Relaxed surfaces of BaMgC2O6 (R-3c)

Miller indices refer to the conventional cell with roughly a = 5.1 Å, c = 33.6 Å. A slab's termination, or an adsorbate's site, needn't be the most stable one. Unless it was free, the lattice is the bulk crystal's, which may come from another functional.

A (01-18) slab (8 Ba, 16 C, 8 Mg and 48 O atoms), relaxed in r2SCAN:
80
Lattice="5.0247 0 0 0 16.1021 0 0 0 26.8282" pbc="T T F"
O 4.979 3.388 8.02
O 0.046 11.439 8.02
O 4.01 7.189 8.43
O 1.014 15.24 8.43
C 0.031 2.347 8.736
O 1.202 6.911 8.695
C 4.994 10.398 8.736
O 3.822 14.962 8.695
Ba 2.522 4.42 8.914
Ba 2.502 12.471 8.914
C 5.005 6.642 9.011
C 0.019 14.693 9.011
Mg 2.506 0.353 9.06
O 1.193 1.924 9.146
Mg 2.519 8.404 9.06
O 3.832 9.975 9.146
O 3.986 1.753 9.17
O 1.038 9.805 9.17
O 4.791 5.726 9.9
O 0.233 13.777 9.9
O 2.371 0.128 11.051
O 2.654 8.179 11.051
O 1.489 4.024 11.429
O 3.536 12.075 11.429
O 3.686 3.756 11.585
O 1.339 11.807 11.585
Ba 0.016 1.36 11.842
Ba 5.009 9.411 11.842
Mg 4.987 5.339 11.89
C 2.434 7.2 11.866
Mg 0.038 13.39 11.89
C 2.59 15.251 11.866
C 2.501 3.483 12.009
C 2.524 11.534 12.009
O 1.228 6.933 12.208
O 3.797 14.985 12.208
O 3.411 6.568 12.392
O 1.614 14.619 12.392
O 2.327 2.604 12.92
O 2.697 10.655 12.92
O 0.185 4.936 13.908
O 4.84 12.987 13.908
O 4.126 0.972 14.436
O 0.898 9.023 14.436
O 1.285 0.606 14.621
O 3.74 8.657 14.621
C 0.012 4.057 14.819
C 5.013 12.108 14.819
Mg 2.55 2.201 14.939
Mg 2.474 10.252 14.939
C 0.078 0.339 14.962
Ba 2.497 6.18 14.986
C 4.947 8.39 14.962
Ba 2.528 14.231 14.986
O 3.851 3.784 15.243
O 1.174 11.835 15.243
O 1.023 3.515 15.4
O 4.001 11.567 15.4
O 0.142 7.412 15.777
O 4.883 15.463 15.777
O 2.746 1.814 16.928
O 2.279 9.865 16.928
O 1.32 5.616 17.682
O 3.551 5.786 17.658
O 3.705 13.667 17.682
O 1.474 13.837 17.658
C 2.532 0.898 17.818
Mg 0.007 7.187 17.769
C 2.493 8.949 17.818
Mg 5.018 15.238 17.769
Ba 5.015 3.119 17.914
Ba 0.01 11.17 17.914
O 1.31 0.628 18.134
C 2.481 5.193 18.092
O 3.715 8.679 18.134
C 2.543 13.244 18.092
O 3.527 0.351 18.398
O 1.498 8.402 18.398
O 2.558 4.151 18.808
O 2.467 12.203 18.808
